Relaxed structures: Pm-3m YAg(110) on F-43m HfPdSn(110)

3 cells of YAg(110) on 2 of HfPdSn(110), with [1-11] along [001]; the film is strained by +0.8% and +0.8% in the plane and −0.6% along its normal. The learned potential PET-MAD placed the film on the substrate, for up to three pairs of terminations. DFT then relaxed up to 6 Å on each side of the interface, with the rest of the substrate held and the rest of the film rigid, and the same atoms of each slab alone.

The interface (15 Ag, 20 Hf, 20 Pd, 20 Sn and 15 Y atoms), relaxed in r2SCAN+rVV10:
90
Lattice="0 6.301 0 -8.911 0 0 0 0 46.08" pbc="T T F"
Sn -6.681 6.199 6.607
Sn -2.226 6.199 6.607
Pd -8.91 1.553 6.887
Pd -4.455 1.553 6.887
Hf -6.679 3.116 6.919
Hf -2.224 3.116 6.919
Hf -8.909 0.003 8.988
Hf -4.453 0.003 8.988
Sn -4.455 3.163 9.038
Sn 0 3.163 9.038
Pd -6.684 4.73 9.063
Pd -2.228 4.73 9.063
Sn -6.683 0 11.265
Sn -2.228 0 11.265
Pd -4.455 1.575 11.265
Pd 0 1.575 11.265
Hf -6.683 3.151 11.265
Hf -2.228 3.151 11.265
Hf -4.455 0 13.493
Hf 0 0 13.493
Sn -4.455 3.151 13.493
Sn 0 3.151 13.493
Pd -6.683 4.726 13.493
Pd -2.228 4.726 13.493
Sn -6.683 0 15.721
Sn -2.228 0 15.721
Pd -4.455 1.575 15.721
Pd 0 1.575 15.721
Hf -6.683 3.151 15.721
Hf -2.228 3.151 15.721
Hf -4.455 0 17.948
Hf 0 0 17.948
Sn -4.455 3.151 17.948
Sn 0 3.151 17.948
Pd -6.683 4.726 17.948
Pd -2.228 4.726 17.948
Sn -6.683 0 20.176
Sn -2.228 0 20.176
Pd -4.455 1.575 20.176
Pd 0 1.575 20.176
Hf -6.683 3.151 20.176
Hf -2.228 3.151 20.176
Hf -0.002 0.001 22.409
Sn -4.451 3.151 22.402
Sn 0 3.157 22.4
Pd -6.684 4.722 22.404
Pd -2.224 4.729 22.41
Hf -4.454 6.29 22.398
Sn -2.231 0.018 24.642
Pd -4.465 1.547 24.588
Pd -8.904 1.587 24.617
Sn -6.689 6.288 24.617
Hf -6.678 3.147 24.653
Hf -2.222 3.187 24.666
Hf -8.847 0.045 26.835
Sn -4.358 3.073 26.817
Hf -4.546 6.208 26.844
Sn -0.05 3.106 26.908
Pd -6.715 4.683 26.87
Pd -2.18 4.889 26.927
Y -2.782 1.392 29.112
Y -6.186 2.877 29.23
Ag -6.304 6.093 29.318
Ag -8.842 1.583 29.356
Ag -3.448 4.528 29.37
Y -0.342 4.795 29.526
Ag -4.718 1.991 31.802
Ag -1.849 6.269 31.811
Y -7.74 0.855 31.94
Ag -7.547 3.969 31.853
Y -4.743 5.198 31.851
Y -1.798 3.042 32.004
Y -3.242 0.911 34.426
Ag -0.271 1.961 34.426
Y -6.212 3.011 34.426
Ag -3.242 4.061 34.426
Y -0.271 5.112 34.426
Ag -6.212 6.162 34.426
Y -7.698 0.907 36.941
Y -1.757 3.007 36.941
Y -4.727 5.107 36.941
Ag -4.729 1.961 37.049
Ag -7.699 4.061 37.049
Ag -1.759 6.162 37.049
Ag -0.274 1.963 39.298
Ag -3.244 4.063 39.298
Ag -6.214 6.164 39.298
Y -3.242 0.914 39.493
Y -6.212 3.014 39.493
Y -0.272 5.114 39.493

The strained slab of Pm-3m YAg(110) alone (15 Ag and 15 Y atoms), relaxed in r2SCAN+rVV10:
30
Lattice="0 6.301 0 -8.911 0 0 0 0 24" pbc="T T F"
Y -3.24 0.891 6.906
Y -6.21 2.991 6.906
Y -0.27 5.091 6.906
Ag -0.269 1.941 7.143
Ag -3.24 4.041 7.143
Ag -6.21 6.142 7.143
Ag -4.726 1.94 9.396
Ag -7.696 4.04 9.396
Ag -1.755 6.14 9.396
Y -7.695 0.889 9.506
Y -1.754 2.99 9.506
Y -4.724 5.09 9.506
Y -3.24 0.889 11.997
Ag -0.269 1.94 11.997
Y -6.21 2.99 11.997
Ag -3.24 4.04 11.997
Y -0.269 5.09 11.997
Ag -6.21 6.14 11.997
Y -7.696 0.885 14.512
Y -1.755 2.986 14.512
Y -4.725 5.086 14.512
Ag -4.727 1.939 14.62
Ag -7.697 4.04 14.62
Ag -1.756 6.14 14.62
Ag -0.272 1.942 16.869
Ag -3.242 4.042 16.869
Ag -6.212 6.142 16.869
Y -3.24 0.892 17.064
Y -6.21 2.992 17.064
Y -0.27 5.093 17.064
